Relaxed structures: amorphous SiO2/HfO2 with an oxide layer of 50% Pa and 50% Ta

Each slab has the added oxide between SiO2 below and HfO2 above. Learned potentials melted, quenched and relaxed it. DFT then relaxed only its middle, for up to 12 steps.

A slab (Hf24O116Pa4Si24Ta4), relaxed in r2SCAN:
172
Lattice="10.5 0 0 0 10.5 0 0 0 30" pbc="T T F"
O 7.79 6.24 5.348
O 10.41 6.859 5.339
O 4.939 6.402 5.4
O 6.233 4.165 5.574
O 9.533 4.225 5.679
O 2.525 7.428 5.723
O 0.733 9.463 5.71
O 2.498 0.951 5.888
Si 6.339 5.727 5.904
Si 9.263 5.832 5.931
O 10.414 1.648 5.995
O 7.831 2.153 5.97
O 5.089 1.95 6.132
Si 0.988 7.881 6.059
Si 1.001 0.464 6.336
Si 6.422 2.822 6.441
Si 9.294 2.764 6.404
Si 3.802 6.824 6.515
Si 3.625 1.691 6.8
O 2.949 3.075 7.287
O 3.467 5.588 7.549
O 6.349 5.993 7.51
O 4.55 7.909 7.48
O 9.305 6.053 7.555
O 0.857 7.606 7.661
O 0.977 0.293 7.942
O 1.061 4.887 7.898
O 3.947 0.714 8.034
O 9.174 3.035 8.028
O 6.599 3.22 8.028
O 7.126 8.416 7.985
Si 2.572 4.368 8.161
Si 5.906 7.375 8.216
Si 0.24 6.236 8.291
O 9.079 9.995 8.674
O 6.504 0.295 8.778
Si 7.905 3.385 9.005
Si 7.565 9.588 9.004
Si 0.039 10.434 9.203
Si 4.969 0.631 9.278
O 2.934 4.001 9.694
O 8.248 4.792 9.771
O 5.692 7.125 9.791
O 0.361 6.399 9.877
O 0.817 9.28 10.025
O 4.719 2.03 10.129
O 10.278 1.166 10.238
O 4.569 9.876 10.191
O 7.536 2.424 10.29
O 7.469 8.97 10.508
Si 3.341 2.742 10.645
O 2.227 1.588 10.665
Si 6.522 7.755 11.04
Si 8.372 5.253 11.32
Si 0.817 1.379 11.471
Si 0.61 6.305 11.475
O 7.48 6.564 11.585
Si 1.28 9.072 11.567
O 2.835 8.668 11.703
Si 4.271 9.408 11.714
Si 7.274 2.467 11.894
O 2.026 5.641 11.884
O 9.842 5.426 11.952
O 0.482 7.779 12.126
O 5.451 8.338 12.101
O 3.326 3.331 12.187
O 7.788 4.042 12.266
O 0.948 10.474 12.313
O 0.53 2.587 12.47
O 7.979 1.26 12.634
O 4.224 0.174 12.677
O 5.83 2.683 12.672
Si 3.047 4.834 12.859
O 4.53 5.397 13.116
Hf 4.46 1.631 13.972
Pa 6.308 4.583 14.125
O 6.826 6.624 14.145
O 2.281 4.651 14.302
Hf 7.801 0.864 14.632
Pa 0.788 2.584 14.649
O 7.724 9.343 14.62
O 9.884 1.199 14.712
O 2.614 1.608 14.839
O 5.818 0.807 14.97
O 7.623 2.985 14.963
O 4.882 3.451 15.201
O 9.932 4.095 15.544
Ta 7.299 7.8 15.497
O 8.906 7.212 16.079
O 1.222 6.742 16.181
O 6.856 4.988 16.304
Ta 2.4 5.36 16.278
O 4.265 5.722 16.423
O 1.738 3.629 16.6
O 8.219 0.746 16.709
O 5.976 7.911 16.843
O 0.342 9.385 16.929
Pa 8.596 3.671 16.975
Ta 5.283 3.972 17.199
O 0.183 1.768 17.299
Hf 10.328 7.471 17.509
O 4.046 2.636 17.648
Ta 9.655 0.134 17.669
O 6.744 2.965 17.837
Hf 2.119 2.136 17.979
O 9.328 5.576 18.111
O 2.523 5.536 18.224
O 2.963 8.575 18.207
Pa 4.589 7.445 18.432
O 8.961 8.8 18.396
O 5.276 4.962 18.863
O 1.91 0.523 19.224
O 5.396 9.202 19.211
O 9.039 3.34 19.255
O 0.743 7.292 19.397
O 9.129 0.496 19.499
O 1.912 3.214 19.58
Hf 8.984 5.338 20.102
Hf 2.114 5.399 20.141
Hf 2.036 8.81 20.065
O 8.224 7.092 20.321
O 3.278 7.159 20.296
O 4.223 1.906 20.446
Hf 8.899 8.919 20.434
Hf 5.446 0.186 20.528
O 6.738 1.831 20.518
Hf 5.472 3.535 20.493
Hf 8.821 2.072 20.711
Hf 2.094 1.617 20.945
O 7.301 4.439 20.994
O 0.264 5.002 20.986
O 0.3 9.458 21.01
O 3.744 4.55 21.055
O 7.252 9.852 21.096
O 3.507 10.034 21.075
O 0.199 1.753 21.269
O 1.98 3.197 22.666
O 5.478 3.196 22.666
O 8.979 3.196 22.668
O 1.977 8.446 22.668
O 5.479 8.446 22.67
O 8.979 8.447 22.67
O 1.98 0.472 22.862
O 5.482 0.471 22.862
O 8.979 0.47 22.867
O 1.983 5.722 22.86
O 5.479 5.721 22.863
O 8.98 5.72 22.866
Hf 0.231 4.608 23.151
Hf 3.73 4.607 23.151
Hf 7.228 4.608 23.151
Hf 0.23 9.857 23.154
Hf 3.73 9.858 23.151
Hf 7.229 9.857 23.156
Hf 1.981 1.944 24.249
Hf 5.481 1.942 24.25
Hf 1.981 7.192 24.25
Hf 8.98 1.943 24.251
Hf 5.479 7.192 24.252
Hf 8.981 7.192 24.252
O 0.231 3.234 24.62
O 3.73 3.235 24.623
O 7.226 3.234 24.622
O 0.23 8.482 24.624
O 3.726 8.485 24.621
O 7.229 8.485 24.627
O 0.231 0.795 24.677
O 3.731 0.795 24.676
O 7.229 0.795 24.681
O 0.233 6.042 24.675
O 3.731 6.045 24.678
O 7.228 6.045 24.676

A slab (Hf24O116Pa4Si24Ta4), relaxed in r2SCAN:
172
Lattice="10.5 0 0 0 10.5 0 0 0 30" pbc="T T F"
O 7.074 5.351 5.388
O 8.519 3.264 5.459
O 4.987 6.878 5.548
O 9.658 9.838 5.58
O 0.181 1.954 5.728
O 0.359 4.674 5.74
O 5.812 2.971 5.826
O 2.232 6.563 5.818
O 10.15 7.222 5.751
O 7.643 7.976 5.829
O 3.707 4.437 5.863
Si 6.57 6.749 6.039
Si 7.146 3.866 6.057
Si 9.993 3.36 6.151
Si 3.713 6.039 6.211
Si 0.732 6.16 6.32
Si 9.18 8.419 6.255
Si 0.029 0.477 6.379
O 3.584 1.677 6.471
Si 4.358 3.107 6.56
O 1.559 10.446 6.588
Si 2.772 0.63 7.43
O 6.54 6.491 7.627
O 7.267 3.893 7.681
O 9.779 0.637 7.824
O 9.819 3.483 7.762
O 3.912 6.239 7.815
O 0.684 6.24 7.95
O 9.44 8.628 7.875
O 3.672 9.899 8.031
O 4.418 3.445 8.13
Si 8.556 4.02 8.636
Si 5.299 6.483 8.639
O 2.139 1.494 8.658
Si 9.726 9.904 8.9
O 8.817 5.601 8.959
O 5.291 7.992 9.222
Si 10.335 6.086 9.355
Si 4.261 9.222 9.382
Si 4.517 3.908 9.658
O 5.473 5.251 9.702
O 8.405 9.927 9.821
O 0.551 10.22 9.839
O 8.288 3.084 9.927
Si 1.502 1.058 10.078
O 5.034 10.458 10.086
O 0.417 4.819 10.163
O 3.073 8.61 10.295
O 3.152 4.397 10.368
O 10.329 7.352 10.428
O 4.944 2.564 10.477
O 0.668 2.269 10.693
Si 4.403 1.137 11.009
O 2.791 0.888 11.055
Si 0.46 3.736 11.353
Si 8.206 10.096 11.398
Si 8.277 2.799 11.527
O 8.304 1.17 11.816
Si 2.979 8.108 11.842
Si 2.996 4.887 11.928
O 3.111 6.5 11.965
Si 10.443 7.921 11.998
O 6.827 9.502 11.986
O 7.025 3.484 12.236
O 9.575 3.538 12.151
O 9.41 9.252 12.167
O 1.456 8.479 12.285
O 1.564 4.277 12.394
O 4.98 0.86 12.494
O 4.224 8.823 12.642
O 4.106 4.19 12.835
Si 5.479 9.848 12.917
O 10.047 6.868 13.139
Hf 5.81 3.854 13.686
O 6.1 9.904 14.381
O 6.209 5.541 14.607
O 9.448 1.464 14.707
O 8.191 8.053 14.704
Pa 8.313 10.031 14.67
O 6.168 2.38 14.876
O 9.783 4.526 14.967
Hf 9.464 6.494 15.066
O 2.122 2.345 15.349
O 3.281 5.962 15.519
O 10.053 9.515 15.943
Pa 10.319 2.813 15.958
O 0.605 7.058 16.116
O 2.437 9.967 16.152
O 7.639 0.266 16.461
Ta 6.109 5.91 16.454
O 7.971 6.103 16.522
Ta 2.786 1.294 16.675
Hf 6.533 1.89 16.707
Ta 2.131 6.108 16.806
O 5.161 7.528 16.827
O 4.708 0.914 16.931
O 8.217 3.149 16.907
O 5.152 4.257 16.853
O 1.178 4.391 16.968
O 0.962 1.192 17.311
Pa 0.836 9.358 17.47
O 2.499 7.693 18.026
Pa 4.768 9.193 18.247
O 2.974 2.631 18.37
O 9.731 0.051 18.649
O 6.365 2.787 18.638
O 10.043 2.869 18.624
O 2.93 5.294 18.62
O 6.438 5.383 18.606
O 9.747 7.988 18.556
O 2.942 10.342 18.612
O 6.499 0.083 18.704
O 6.636 8.098 18.724
Hf 8.254 3.945 18.865
Hf 4.674 4.006 18.895
O 9.963 5.351 18.858
Hf 1.197 3.971 19.041
Hf 8.211 9.307 19.127
O 4.503 7.832 19.942
Hf 2.808 6.741 20.147
Ta 9.929 6.771 20.149
Hf 2.917 1.222 20.171
Hf 6.351 1.42 20.226
Hf 10.04 1.366 20.159
Hf 6.442 6.664 20.174
O 8.206 2.527 20.294
O 1.295 2.54 20.411
O 4.598 2.57 20.361
O 1.06 7.724 20.365
O 4.689 0.035 20.586
O 1.235 5.27 20.632
O 4.696 5.332 20.561
O 8.115 5.316 20.58
O 8.295 7.808 20.571
O 8.17 0.044 20.695
O 1.172 0.093 20.65
O 2.924 1.203 22.279
O 6.429 1.2 22.278
O 9.927 1.203 22.282
O 2.924 6.454 22.28
O 6.429 6.451 22.276
O 9.93 6.452 22.276
O 2.928 3.925 22.475
O 6.427 3.923 22.468
O 9.928 3.923 22.477
O 2.926 9.176 22.477
O 6.428 9.172 22.471
O 9.927 9.175 22.472
Hf 1.178 5.04 22.764
Hf 4.678 5.039 22.76
Hf 8.178 5.038 22.758
Hf 1.176 10.29 22.764
Hf 4.678 10.288 22.761
Hf 8.178 10.29 22.762
Hf 2.927 2.452 23.864
Hf 6.427 2.453 23.861
Hf 9.927 2.452 23.868
Hf 2.926 7.702 23.865
Hf 6.428 7.701 23.861
Hf 9.927 7.701 23.862
O 1.177 1.157 24.239
O 4.677 1.156 24.233
O 8.178 1.157 24.238
O 1.175 6.407 24.238
O 4.679 6.405 24.234
O 8.178 6.407 24.231
O 1.178 3.6 24.291
O 4.678 3.598 24.287
O 8.174 3.6 24.288
O 1.174 8.85 24.289
O 4.678 8.847 24.288
O 8.176 8.849 24.289

A slab (Hf24O116Pa4Si24Ta4), relaxed in r2SCAN:
172
Lattice="10.5 0 0 0 10.5 0 0 0 30" pbc="T T F"
O 1.726 0.815 5.372
O 8.563 4.352 5.425
O 8.873 7.211 5.505
O 9.904 9.843 5.493
O 4.494 1.259 5.57
O 7.326 1.817 5.695
O 9.898 2.016 5.73
O 2.766 3.223 5.753
Si 0.227 0.651 6.034
O 5.592 3.574 5.977
O 6.58 5.995 6.034
Si 2.967 1.622 6.064
Si 8.563 2.838 6.111
Si 8.208 5.837 6.081
Si 5.797 2.002 6.238
O 1.761 5.754 6.257
Si 9.53 8.482 6.32
Si 2.728 4.519 6.706
Si 5.654 4.928 6.842
O 0.451 7.987 6.874
O 4.114 5.325 6.968
Si 1.43 6.865 7.408
O 8.553 8.902 7.534
O 0.432 0.506 7.649
O 2.876 1.287 7.658
O 8.455 3.114 7.724
O 8.64 5.703 7.652
O 5.712 1.647 7.809
O 2.737 7.598 8.039
O 2.188 3.916 8.121
O 6.353 4.644 8.288
Si 7.969 4.474 8.499
Si 1.719 0.686 8.633
O 0.811 6.047 8.66
Si 8.082 9.222 9.031
O 6.681 10.021 8.951
O 2.554 9.897 9.094
Si 6.103 0.979 9.194
Si 1.669 4.849 9.392
Si 2.732 8.374 9.458
O 9.137 10.322 9.595
O 0.976 1.054 10.039
O 8.405 4.627 10.015
O 7.022 2.029 10.097
O 7.849 8.065 10.149
O 4.881 1.054 10.306
O 0.51 4.172 10.302
O 1.504 7.868 10.343
O 2.864 5.298 10.412
O 4.046 8.179 10.383
Si 10.186 0.278 10.722
Si 9.704 4.96 10.913
O 4.995 3.639 11.021
O 9.881 6.567 11.047
Si 5.746 2.213 11.122
O 6.189 6.438 11.442
Si 0.357 7.813 11.444
Si 7.06 7.83 11.582
O 10.389 9.377 11.569
O 9.651 1.434 11.722
Si 4.42 8.828 11.847
O 6.014 9.092 11.767
Pa 4.421 5.414 11.956
O 9.477 4.215 12.318
O 3.455 9.993 12.382
O 6.102 1.902 12.667
O 0.974 7.35 12.849
O 4.228 7.549 12.893
O 7.928 7.809 12.946
Ta 10.26 2.631 13.072
O 1.051 1.206 13.568
O 5.299 4.256 13.557
O 1.193 3.801 13.702
Si 5.365 2.675 13.907
O 3.92 2.009 14.149
O 3.131 5.625 14.071
Pa 2.734 0.22 14.308
O 8.866 2.439 14.264
Si 0.74 7.515 14.434
Si 1.857 4.835 14.726
O 9.802 8.112 14.773
O 7.394 10.01 14.782
Ta 7.885 8.188 14.936
O 1.986 8.471 14.897
O 6.223 7.251 15.048
O 0.826 6.048 15.14
O 4.321 9.537 15.056
O 6.282 2.385 15.25
Pa 4.122 7.46 15.218
Ta 8.117 1.123 15.431
O 9.822 0.463 15.792
O 2.299 4.141 16.117
O 2.137 0.864 16.379
O 10.239 3.017 16.641
O 7.697 4.512 16.826
O 8.153 8.056 16.817
O 4.73 4.823 16.988
Ta 0.48 1.398 17.092
Hf 6.136 3.42 17.075
O 7.704 1.489 17.171
O 3.567 7.513 17.185
Hf 9.376 4.504 17.868
Pa 2.921 4.558 18.08
O 0.774 5.129 18.209
O 4.241 2.616 18.337
O 10.038 0.472 18.456
O 1.57 2.42 18.606
O 6.458 6.653 18.687
O 4.449 9.96 18.728
Hf 8.029 7.842 18.833
O 1.86 9.906 18.834
O 6.75 2.825 18.919
Hf 3.12 8.324 19.02
O 7.343 9.869 19.023
Hf 3.191 1.036 19.099
O 9.171 6.049 19.192
O 2.454 6.434 19.231
Hf 8.177 1.269 19.273
O 9.335 3.122 19.273
O 9.845 8.311 19.775
O 4.328 4.679 19.995
Hf 0.581 6.394 20.092
Hf 5.755 9.82 20.338
Hf 0.378 9.904 20.297
Hf 0.435 2.672 20.413
Hf 5.465 3.005 20.405
Hf 5.638 6.274 20.393
O 4.49 8.058 20.429
O 4.431 1.181 20.614
O 9.633 1.043 20.772
O 1.769 1.121 20.788
O 1.245 4.538 20.785
O 7 8.06 20.821
O 1.654 8.187 20.781
O 6.905 1.132 20.852
O 6.75 4.609 20.914
O 0.484 2.854 22.474
O 5.733 2.854 22.48
O 0.482 6.356 22.476
O 5.731 6.357 22.48
O 0.481 9.854 22.475
O 5.73 9.855 22.481
O 3.012 2.855 22.674
O 8.261 2.856 22.677
O 3.01 6.355 22.674
O 8.259 6.358 22.678
O 3.009 9.856 22.675
O 8.258 9.856 22.678
Hf 1.898 1.106 22.958
Hf 7.147 1.107 22.966
Hf 1.899 4.604 22.959
Hf 7.149 4.606 22.964
Hf 1.897 8.105 22.959
Hf 7.146 8.107 22.968
Hf 4.484 2.854 24.064
Hf 9.736 2.855 24.062
Hf 4.482 6.354 24.065
Hf 9.735 6.356 24.062
Hf 4.481 9.855 24.065
Hf 9.735 9.855 24.062
O 0.529 1.106 24.43
O 5.778 1.105 24.437
O 0.53 4.603 24.43
O 5.779 4.605 24.435
O 0.53 8.106 24.433
O 5.777 8.105 24.44
O 3.337 1.106 24.488
O 8.589 1.106 24.491
O 3.338 4.605 24.488
O 8.591 4.608 24.49
O 3.337 8.105 24.486
O 8.59 8.107 24.491

A slab (Hf24O116Pa4Si24Ta4), relaxed in r2SCAN:
172
Lattice="10.5 0 0 0 10.5 0 0 0 30" pbc="T T F"
O 9.453 1.031 5.44
O 0.976 9.902 5.432
O 2.692 1.472 5.452
O 9.105 8.671 5.639
O 3.424 9.337 5.625
O 3.265 4.152 5.675
O 4.354 6.725 5.698
O 8.498 3.562 5.821
Si 9.963 10.041 5.951
Si 2.359 10.477 6.047
O 0.69 3.065 6.07
O 5.934 4.643 6.11
Si 9.647 2.476 6.235
Si 2.338 2.895 6.202
O 8.193 6.123 6.165
Si 4.397 5.188 6.313
Si 4.208 8.184 6.445
Si 7.524 4.675 6.55
O 5.645 8.907 6.724
Si 8.807 7.499 6.772
O 10.143 7.243 7.635
O 9.979 10.101 7.574
O 2.252 0.192 7.679
O 9.347 2.107 7.798
O 2.799 2.696 7.759
O 3.351 7.867 7.798
O 7.481 0.161 7.925
O 3.961 5.355 7.881
O 7.769 8.031 7.879
Si 6.704 9.219 7.909
O 7.533 4.379 8.136
Si 9.003 0.622 8.355
Si 2.952 1.328 8.624
Si 3.072 6.487 8.634
O 1.5 6.109 8.767
O 4.458 0.77 8.887
Si 0.072 6.723 9.096
O 5.895 9.114 9.27
O 9.589 5.505 9.397
Si 8.201 4.742 9.576
O 9.585 0.616 9.85
O 1.853 1.476 9.87
Si 4.881 10.111 10
O 3.622 6.577 10.132
O 0.171 7.752 10.352
O 8.566 3.441 10.482
O 7.256 5.705 10.455
Si 0.482 0.97 10.647
O 3.719 9.158 10.615
O 5.64 0.257 11.227
Si 4.099 7.679 11.198
O 0.938 10.096 11.343
O 5.7 7.527 11.393
Si 0.195 8.709 11.676
O 10.415 2.031 11.761
Si 9.48 3.363 11.821
Si 6.685 6.333 11.821
O 0.131 4.549 11.911
O 9.185 9.023 12.138
O 5.913 5.108 12.611
O 3.509 7.313 12.627
O 6.804 1.825 12.659
Si 6.074 0.363 12.766
O 7.732 7.026 12.844
O 0.922 8.13 13.017
O 8.502 3.72 13.117
Si 8.193 8.53 13.317
O 7.032 9.671 13.311
Si 0.611 4.902 13.4
O 2.09 5.4 13.648
Ta 6.466 3.388 13.671
O 4.819 0.45 13.771
O 4.632 3.402 14.066
O 10.119 5.996 14.104
Pa 4.089 5.97 14.17
O 0.235 3.691 14.429
O 5.427 7.308 14.745
O 8.898 8.395 14.797
O 9.433 0.912 14.982
O 7.057 4.688 15
O 2.148 1.48 15.102
Pa 0.868 7.776 15.088
O 6.58 2.063 15.214
Ta 8.9 4.746 15.236
O 2.986 7.634 15.399
Pa 4.197 1.549 15.517
Hf 0.395 2.088 15.664
O 3.469 5.005 16.102
O 9.034 3.231 16.292
O 0.88 9.375 16.302
O 6.656 9.419 16.297
Pa 7.951 0.857 16.391
O 8.927 6.165 16.407
Hf 4.827 8.39 16.416
O 4.04 10.207 16.438
O 1.1 6.202 16.838
Hf 8.045 7.96 16.856
O 1.421 3.491 16.982
Si 2.16 4.955 16.989
O 6.303 6.831 17.07
O 8.969 9.809 17.323
O 4.893 2.309 17.382
O 10.321 1.406 17.563
Hf 0.473 9.912 18.231
O 7.387 1.568 18.444
O 4.519 7.847 18.385
O 9.903 7.879 18.39
O 2.333 5.146 18.619
O 7.342 4.791 18.717
O 4.904 4.885 18.738
O 1.882 1.036 18.759
Hf 5.975 3.134 18.842
O 7.334 8.059 18.819
O 1.794 8.259 18.812
Hf 0.731 2.822 18.893
O 10.316 4.77 18.894
Ta 5.969 6.528 19.001
Ta 0.693 6.54 19.081
O 9.726 10.131 19.883
O 4.436 10.07 19.959
O 9.653 2.711 20.11
Hf 3.372 8.394 20.138
Hf 3.245 1.063 20.242
Hf 8.31 1.142 20.221
O 4.458 2.84 20.162
Hf 8.663 4.694 20.195
Hf 8.641 8.361 20.241
Hf 3.489 4.76 20.252
O 1.942 3.101 20.546
O 4.533 6.589 20.476
O 9.782 6.564 20.473
O 1.908 6.42 20.649
O 7.181 2.975 20.662
O 7.195 6.416 20.655
O 7.33 9.949 20.748
O 2.025 9.947 20.784
O 3.128 1.228 22.328
O 8.379 1.227 22.33
O 3.128 4.721 22.326
O 8.377 4.724 22.331
O 3.126 8.227 22.324
O 8.376 8.225 22.329
O 0.6 1.23 22.525
O 5.85 1.223 22.518
O 0.598 4.726 22.522
O 5.85 4.72 22.523
O 0.599 8.227 22.524
O 5.848 8.221 22.521
Hf 1.718 2.978 22.813
Hf 6.968 2.972 22.811
Hf 1.713 6.475 22.808
Hf 6.964 6.471 22.812
Hf 1.714 9.978 22.811
Hf 6.965 9.973 22.811
Hf 4.382 1.221 23.912
Hf 9.631 1.227 23.916
Hf 4.379 4.719 23.912
Hf 9.63 4.724 23.915
Hf 4.377 8.221 23.909
Hf 9.627 8.225 23.914
O 0.279 2.978 24.341
O 3.087 2.976 24.288
O 5.529 2.968 24.337
O 8.336 2.975 24.288
O 0.275 6.474 24.337
O 3.083 6.476 24.279
O 5.524 6.47 24.336
O 8.332 6.478 24.287
O 0.276 9.977 24.336
O 3.084 9.973 24.284
O 5.526 9.972 24.333
O 8.334 9.975 24.286

A slab (Hf24O116Pa4Si24Ta4), relaxed in r2SCAN:
172
Lattice="10.5 0 0 0 10.5 0 0 0 30" pbc="T T F"
O 9.097 1.572 5.365
O 8.231 4.339 5.454
O 7.171 6.848 5.455
O 8.261 9.441 5.511
O 0.413 10.182 5.754
Si 9.341 0.075 6.016
O 5.529 4.785 6.125
Si 7.1 5.345 6.136
Si 7.196 8.347 6.143
O 3.192 10.084 6.106
Si 8.939 3.014 6.157
O 5.653 8.899 6.161
O 5.599 0.946 6.339
O 2.897 3.779 6.578
O 10.487 3.394 6.668
Si 4.717 10.113 6.726
Si 1.708 10.411 6.738
O 1.726 1.472 7.177
O 7.702 2.66 7.181
Si 1.526 3.075 7.242
Si 4.393 4.19 7.184
Si 6.295 1.896 7.478
O 9.164 0.213 7.634
O 7.541 5.536 7.695
O 7.702 8.119 7.672
O 5.116 2.912 7.88
O 1.435 9.415 7.994
O 4.487 10.1 8.335
O 4.138 5.215 8.417
Si 7.386 6.855 8.639
O 6.744 0.899 8.669
O 1.603 3.578 8.775
Si 8.28 0.438 8.954
O 5.848 6.997 9.138
Si 1.489 8.986 9.555
Si 4.875 5.847 9.673
O 7.993 9.596 9.83
Si 4.144 10.005 9.905
O 8.938 1.48 10.05
O 8.256 6.704 9.982
O 0.739 7.628 10.048
O 3.026 8.847 10.022
O 0.915 10.325 10.254
Si 1.441 3.789 10.36
O 3.369 0.846 10.472
O 5.661 4.736 10.571
O 0.377 5.003 10.604
O 3.78 6.549 10.604
O 5.431 9.625 10.778
O 1.135 2.33 10.993
Si 1.845 0.877 11.062
Si 7.004 9.682 11.133
O 2.771 4.242 11.178
Si 0.51 6.512 11.231
Si 8.114 6.942 11.597
Si 8.742 1.332 11.693
Si 3.184 5.681 11.821
O 7.274 0.597 11.879
O 7.447 8.369 11.969
O 9.671 6.865 12.084
Si 5.893 4.876 12.184
O 9.713 0.131 12.269
O 7.167 5.861 12.333
O 1.807 6.446 12.265
O 1.809 0.376 12.616
O 9.017 2.619 12.595
O 4.453 5.434 12.815
O 6.203 3.457 12.882
Si 0.389 0.133 13.365
O 0.3 9.169 14.118
Si 6.142 3.037 14.44
O 0.066 1.233 14.499
O 9.014 4.814 14.551
O 4.704 2.308 14.702
Pa 9.654 3.112 14.722
O 4.455 8.3 14.854
O 7.325 2.054 14.974
O 7.445 8.33 14.957
O 2.687 0.381 15.19
O 6.147 4.454 15.264
Ta 9.184 8.796 15.261
O 1.81 3.296 15.463
Pa 2.574 8.753 15.616
O 2.399 6.509 15.659
Ta 3.265 2.036 15.851
O 9.866 7.54 16.327
Hf 5.838 8.083 16.306
O 8.934 10.218 16.422
Ta 2.114 4.986 16.649
O 0.275 5.059 16.75
O 9.089 2.55 16.874
O 7.425 6.417 16.9
O 6.207 9.983 16.881
Hf 7.305 1.212 16.976
O 1.126 9.528 17.004
O 3.6 3.613 17.141
Ta 6.293 4.888 17.102
O 4.906 6.24 17.111
O 3.916 8.778 17.209
O 6.182 2.885 17.34
O 3.924 1.154 17.421
Pa 9.367 6.279 18.209
O 7.938 4.466 18.396
O 2.471 5.6 18.445
Pa 10.103 9.784 18.505
O 8.502 8.301 18.559
O 8.515 0.935 18.688
Hf 4.723 9.902 18.742
O 0.593 1.33 18.756
Hf 9.58 2.807 18.833
O 5.883 8.061 18.76
O 6.07 1.021 18.861
Hf 4.577 2.583 18.873
O 0.469 7.801 18.853
O 5.405 4.665 18.988
O 0.006 4.564 19.111
Hf 4.372 6.589 19.247
O 3.47 8.447 19.646
O 3.636 0.743 19.839
O 2.873 3.13 19.87
O 8.224 6.289 20.163
Hf 1.649 4.697 20.346
Hf 7.252 8.148 20.322
Hf 1.832 1.319 20.384
O 8.274 2.847 20.407
Hf 6.997 4.546 20.359
Hf 7.297 0.952 20.46
Hf 1.745 7.888 20.456
O 8.479 9.792 20.606
O 0.912 9.861 20.59
O 3.037 6.209 20.738
O 5.727 2.827 20.778
O 5.769 6.394 20.825
O 5.87 9.801 20.768
O 0.543 2.86 20.897
O 0.488 6.342 20.941
O 1.697 1.091 22.492
O 6.949 1.099 22.499
O 1.699 4.595 22.493
O 6.949 4.589 22.499
O 1.699 8.093 22.497
O 6.948 8.093 22.498
O 4.421 1.095 22.688
O 9.67 1.093 22.688
O 4.421 4.592 22.691
O 9.671 4.595 22.69
O 4.422 8.093 22.692
O 9.67 8.094 22.691
Hf 0.285 2.844 22.974
Hf 5.539 2.844 22.984
Hf 0.287 6.345 22.98
Hf 5.536 6.342 22.981
Hf 0.286 9.844 22.978
Hf 5.536 9.845 22.979
Hf 2.949 1.092 24.077
Hf 8.202 1.093 24.082
Hf 2.949 4.591 24.08
Hf 8.202 4.592 24.083
Hf 2.95 8.092 24.081
Hf 8.201 8.093 24.082
O 1.655 2.844 24.447
O 4.097 2.841 24.506
O 6.906 2.846 24.462
O 9.35 2.842 24.503
O 1.655 6.344 24.454
O 4.097 6.342 24.506
O 6.906 6.345 24.454
O 9.348 6.343 24.505
O 1.655 9.847 24.452
O 4.096 9.843 24.503
O 6.906 9.847 24.452
O 9.348 9.844 24.506
